Relaxed structures: I4/mmm HfH2(101) on R-3m Sb(0001)

14 cells of HfH2(101) on 8 of Sb(0001), with [13-1] along [41-50]; the film is strained by +1.0% and −3.6% in the plane and +1.6% along its normal. The learned potential PET-MAD placed the film on the substrate, for up to three pairs of terminations. DFT then relaxed up to 6 Å on each side of the interface, with the rest of the substrate held and the rest of the film rigid, and the same atoms of each slab alone.

The interface (112 H, 56 Hf and 64 Sb atoms), relaxed in r2SCAN+rVV10:
232
Lattice="-2.1648 11.2488 0 -10.8241 -3.7496 0 0 0 38.4" pbc="T T F"
Sb -10.823 -3.744 6.835
Sb -8.659 0.005 6.835
Sb -4.329 0.005 6.835
Sb -10.823 3.755 6.835
Sb -6.494 3.755 6.835
Sb -2.164 3.755 6.835
Sb -8.659 7.504 6.835
Sb -4.329 7.504 6.835
Sb -8.656 -2.495 8.336
Sb -10.821 1.255 8.336
Sb -6.492 1.255 8.336
Sb -2.162 1.255 8.336
Sb -8.656 5.004 8.336
Sb -4.327 5.004 8.336
Sb -6.492 8.754 8.336
Sb -2.162 8.754 8.336
Sb -10.819 -1.246 10.656
Sb -6.49 -1.246 10.656
Sb -8.654 2.503 10.656
Sb -4.325 2.503 10.656
Sb -10.819 6.253 10.656
Sb -6.49 6.253 10.656
Sb -2.16 6.253 10.656
Sb -4.325 10.002 10.656
Sb -8.659 0 12.145
Sb -4.33 0 12.145
Sb 0 0 12.145
Sb -10.824 3.75 12.145
Sb -6.494 3.75 12.145
Sb -2.165 3.75 12.145
Sb -8.659 7.499 12.145
Sb -4.33 7.499 12.145
Sb -8.659 -2.5 14.407
Sb -10.824 1.25 14.407
Sb -6.495 1.25 14.407
Sb -2.165 1.25 14.407
Sb -8.659 5 14.407
Sb -4.33 5 14.407
Sb -6.495 8.749 14.407
Sb -2.165 8.749 14.407
Sb -6.502 -1.257 15.939
Sb -10.819 -1.234 15.91
Sb -8.676 2.515 15.921
Sb -4.334 2.482 15.906
Sb -10.816 6.265 15.933
Sb -6.493 6.259 15.941
Sb -2.166 6.265 15.929
Sb -4.32 10 15.911
Sb -2.179 3.745 17.923
Sb -4.319 0.039 17.978
Sb -0.061 0.049 17.985
Sb -6.44 3.77 17.962
Sb -8.637 0.093 18.183
Sb -4.271 7.495 18.172
Sb -10.803 3.78 18.274
Sb -8.689 7.551 18.396
Sb -2.2 1.316 19.478
Sb -4.307 4.915 19.529
Sb -10.99 1.218 19.624
Sb -6.333 1.316 19.593
Sb -8.857 -2.354 19.679
Sb -8.46 4.874 19.732
Sb -6.382 8.85 19.71
Sb -2.173 8.943 19.698
H -3.933 2.5 21.713
H -0.659 2.734 21.741
H -5.04 -0.423 21.786
H -1.749 -0.265 21.768
H -6.095 5.218 21.787
H -2.761 5.46 21.806
H -8.303 7.871 21.838
H -8.26 -0.624 21.852
H -7.253 2.325 21.887
H -11.512 7.51 21.882
H -4.921 8.029 21.869
H -10.353 2.053 21.996
H -9.429 4.982 22.04
H -1.689 8.297 22.067
Hf -2.191 1.636 22.415
Hf -4.331 4.383 22.442
Hf -5.473 9.941 22.445
Hf -9.737 -1.831 22.45
Hf -5.474 1.462 22.45
Hf -7.629 4.191 22.524
Hf -1.028 4.616 22.469
Hf -6.519 7.059 22.534
Hf -2.202 10.171 22.498
Hf -6.531 -1.487 22.563
Hf -8.666 1.185 22.637
Hf -9.779 6.829 22.639
Hf -3.239 7.264 22.606
Hf -10.824 3.841 22.714
H -10.186 0.011 23.237
H -3.743 0.576 23.172
H -0.469 0.82 23.182
H -5.89 3.315 23.203
H -2.61 3.513 23.167
H -4.813 6.192 23.243
H -6.991 8.899 23.231
H -3.747 9.129 23.244
H -8.062 -2.578 23.272
H -6.947 0.348 23.266
H -9.079 3.033 23.321
H -11.303 5.699 23.316
H -8.055 6.004 23.282
H -1.517 6.415 23.296
H -9.917 -1.852 24.54
H -5.567 1.38 24.531
H -2.333 1.621 24.505
H -4.487 4.302 24.527
H -1.244 4.555 24.547
H -6.653 6.995 24.547
H -5.582 9.928 24.515
H -6.662 -1.558 24.552
H -8.819 1.105 24.605
H -7.731 4.068 24.585
H -9.918 6.748 24.61
H -3.407 7.24 24.588
H -2.344 10.198 24.555
H -10.989 3.775 24.664
Hf -3.861 0.537 25.247
Hf -8.204 -2.648 25.305
Hf -10.362 -0.004 25.29
Hf -7.082 0.29 25.301
Hf -0.629 0.81 25.255
Hf -9.242 2.966 25.338
Hf -6.013 3.217 25.272
Hf -2.782 3.467 25.253
Hf -11.454 5.645 25.329
Hf -8.186 5.906 25.313
Hf -4.95 6.149 25.283
Hf -1.697 6.403 25.318
Hf -7.108 8.849 25.28
Hf -3.877 9.111 25.282
H -8.653 -0.813 25.991
H -5.395 -0.566 25.986
H -2.17 -0.299 25.977
H -10.806 1.835 25.997
H -7.549 2.114 26.004
H -4.32 2.367 25.979
H -1.086 2.639 25.977
H -9.738 4.805 26.013
H -6.486 5.051 25.991
H -3.251 5.3 25.987
H -11.917 7.489 25.988
H -8.663 7.752 26
H -5.415 7.996 25.984
H -2.172 8.262 25.996
H -8.43 -2.787 27.319
H -10.595 -0.109 27.319
H -7.348 0.159 27.319
H -4.1 0.427 27.319
H -0.853 0.695 27.319
H -9.512 2.837 27.319
H -6.265 3.105 27.319
H -3.018 3.373 27.319
H -11.677 5.516 27.319
H -8.43 5.784 27.319
H -5.183 6.051 27.319
H -1.935 6.319 27.319
H -7.347 8.73 27.319
H -4.1 8.998 27.319
Hf -8.881 -0.946 28.021
Hf -5.633 -0.678 28.021
Hf -2.386 -0.41 28.021
Hf -11.045 1.733 28.021
Hf -7.798 2.001 28.021
Hf -4.551 2.268 28.021
Hf -1.304 2.536 28.021
Hf -9.963 4.679 28.021
Hf -6.716 4.947 28.021
Hf -3.469 5.215 28.021
Hf -12.128 7.357 28.021
Hf -8.881 7.625 28.021
Hf -5.633 7.893 28.021
Hf -2.386 8.161 28.021
H -10.417 -2.051 28.781
H -7.17 -1.783 28.781
H -9.335 0.895 28.781
H -6.088 1.163 28.781
H -2.841 1.431 28.781
H -11.5 3.573 28.781
H -8.252 3.841 28.781
H -5.005 4.109 28.781
H -1.758 4.377 28.781
H -10.417 6.519 28.781
H -7.17 6.787 28.781
H -3.923 7.055 28.781
H -6.088 9.733 28.781
H -2.84 10.001 28.781
H -9.083 -1.041 30.1
H -5.835 -0.773 30.1
H -2.588 -0.505 30.1
H -11.247 1.637 30.1
H -8 1.905 30.1
H -4.753 2.173 30.1
H -1.506 2.441 30.1
H -10.165 4.583 30.1
H -6.918 4.851 30.1
H -3.67 5.119 30.1
H -12.33 7.261 30.1
H -9.082 7.529 30.1
H -5.835 7.797 30.1
H -2.588 8.065 30.1
Hf -10.632 -2.149 30.811
Hf -7.385 -1.881 30.811
Hf -9.55 0.797 30.811
Hf -6.303 1.065 30.811
Hf -3.055 1.333 30.811
Hf -11.714 3.476 30.811
Hf -8.467 3.744 30.811
Hf -5.22 4.011 30.811
Hf -1.973 4.279 30.811
Hf -10.632 6.422 30.811
Hf -7.385 6.69 30.811
Hf -4.138 6.957 30.811
Hf -6.303 9.636 30.811
Hf -3.055 9.904 30.811
H -8.89 -2.971 31.639
H -11.055 -0.293 31.639
H -7.808 -0.025 31.639
H -4.56 0.243 31.639
H -1.313 0.511 31.639
H -9.972 2.653 31.639
H -6.725 2.921 31.639
H -3.478 3.189 31.639
H -12.137 5.331 31.639
H -8.89 5.599 31.639
H -5.643 5.867 31.639
H -2.396 6.135 31.639
H -7.808 8.545 31.639
H -4.56 8.813 31.639

The strained slab of I4/mmm HfH2(101) alone (112 H and 56 Hf atoms), relaxed in r2SCAN+rVV10:
168
Lattice="-2.1648 11.2488 0 -10.8241 -3.7496 0 0 0 23.04" pbc="T T F"
H -11.377 -0.838 6.548
H -8.13 -0.57 6.548
H -4.882 -0.302 6.547
H -1.635 -0.034 6.548
H -10.294 2.108 6.548
H -7.047 2.376 6.547
H -3.8 2.644 6.548
H -12.459 4.786 6.548
H -9.212 5.054 6.548
H -5.965 5.322 6.547
H -2.717 5.59 6.548
H -11.377 7.733 6.547
H -8.13 8 6.547
H -4.883 8.268 6.548
Hf -9.624 -1.651 7.431
Hf -6.377 -1.383 7.431
Hf -8.541 1.295 7.431
Hf -5.294 1.563 7.431
Hf -2.047 1.831 7.431
Hf -10.707 3.973 7.431
Hf -7.459 4.241 7.431
Hf -4.212 4.509 7.431
Hf -0.965 4.777 7.431
Hf -9.624 6.919 7.431
Hf -6.377 7.187 7.431
Hf -3.13 7.455 7.431
Hf -5.294 10.133 7.431
Hf -2.047 10.401 7.431
H -7.927 -2.493 8.091
H -10.092 0.185 8.091
H -6.845 0.453 8.091
H -3.598 0.721 8.091
H -0.351 0.989 8.091
H -9.01 3.132 8.091
H -5.763 3.4 8.091
H -2.515 3.667 8.091
H -11.175 5.81 8.091
H -7.928 6.078 8.091
H -4.681 6.346 8.091
H -1.433 6.613 8.091
H -6.845 9.024 8.091
H -3.598 9.292 8.091
H -9.834 -1.749 9.406
H -6.587 -1.481 9.406
H -8.752 1.197 9.406
H -5.504 1.465 9.406
H -2.257 1.733 9.406
H -10.916 3.876 9.406
H -7.669 4.144 9.406
H -4.422 4.412 9.406
H -1.175 4.679 9.406
H -9.834 6.822 9.406
H -6.587 7.09 9.406
H -3.34 7.358 9.406
H -5.504 10.036 9.406
H -2.257 10.304 9.406
Hf -8.143 -2.591 10.159
Hf -10.308 0.087 10.159
Hf -7.061 0.355 10.159
Hf -3.813 0.623 10.159
Hf -0.566 0.891 10.159
Hf -9.226 3.033 10.159
Hf -5.978 3.301 10.159
Hf -2.731 3.569 10.159
Hf -11.39 5.712 10.159
Hf -8.143 5.98 10.159
Hf -4.896 6.248 10.159
Hf -1.649 6.516 10.159
Hf -7.061 8.926 10.159
Hf -3.813 9.194 10.159
H -8.61 -0.748 10.859
H -5.363 -0.48 10.859
H -2.115 -0.213 10.859
H -10.775 1.93 10.859
H -7.527 2.198 10.859
H -4.28 2.466 10.859
H -1.033 2.733 10.859
H -9.692 4.876 10.859
H -6.445 5.144 10.859
H -3.198 5.412 10.859
H -11.857 7.554 10.859
H -8.61 7.822 10.859
H -5.363 8.09 10.859
H -2.115 8.358 10.859
H -8.394 -2.701 12.18
H -10.559 -0.022 12.18
H -7.311 0.245 12.18
H -4.064 0.513 12.18
H -0.817 0.781 12.18
H -9.476 2.924 12.18
H -6.229 3.191 12.18
H -2.982 3.459 12.18
H -11.641 5.602 12.18
H -8.394 5.87 12.18
H -5.147 6.138 12.18
H -1.899 6.405 12.18
H -7.311 8.816 12.18
H -4.064 9.084 12.18
Hf -8.845 -0.859 12.882
Hf -5.597 -0.592 12.882
Hf -2.35 -0.324 12.882
Hf -11.009 1.819 12.882
Hf -7.762 2.087 12.882
Hf -4.515 2.354 12.882
Hf -1.268 2.622 12.882
Hf -9.927 4.765 12.882
Hf -6.68 5.033 12.882
Hf -3.433 5.301 12.882
Hf -12.092 7.443 12.882
Hf -8.845 7.711 12.882
Hf -5.597 7.979 12.882
Hf -2.35 8.247 12.882
H -10.381 -1.965 13.642
H -7.134 -1.697 13.642
H -9.299 0.981 13.642
H -6.052 1.249 13.642
H -2.804 1.517 13.642
H -11.464 3.659 13.642
H -8.216 3.927 13.642
H -4.969 4.195 13.642
H -1.722 4.463 13.642
H -10.381 6.605 13.642
H -7.134 6.873 13.642
H -3.887 7.141 13.642
H -6.052 9.819 13.642
H -2.804 10.087 13.642
H -9.046 -0.955 14.961
H -5.799 -0.687 14.961
H -2.552 -0.419 14.961
H -11.211 1.723 14.961
H -7.964 1.991 14.961
H -4.717 2.259 14.961
H -1.47 2.527 14.961
H -10.129 4.669 14.961
H -6.882 4.937 14.961
H -3.634 5.205 14.961
H -12.294 7.348 14.961
H -9.046 7.615 14.961
H -5.799 7.883 14.961
H -2.552 8.151 14.961
Hf -10.596 -2.062 15.673
Hf -7.349 -1.795 15.673
Hf -9.514 0.884 15.673
Hf -6.267 1.151 15.673
Hf -3.019 1.419 15.673
Hf -11.679 3.562 15.673
Hf -8.431 3.83 15.673
Hf -5.184 4.098 15.673
Hf -1.937 4.365 15.673
Hf -10.596 6.508 15.673
Hf -7.349 6.776 15.673
Hf -4.102 7.044 15.673
Hf -6.266 9.722 15.673
Hf -3.019 9.99 15.673
H -8.854 -2.885 16.5
H -11.019 -0.207 16.5
H -7.772 0.061 16.5
H -4.524 0.329 16.5
H -1.277 0.597 16.5
H -9.936 2.739 16.5
H -6.689 3.007 16.5
H -3.442 3.275 16.5
H -12.101 5.418 16.5
H -8.854 5.685 16.5
H -5.607 5.953 16.5
H -2.36 6.221 16.5
H -7.772 8.631 16.5
H -4.524 8.899 16.5
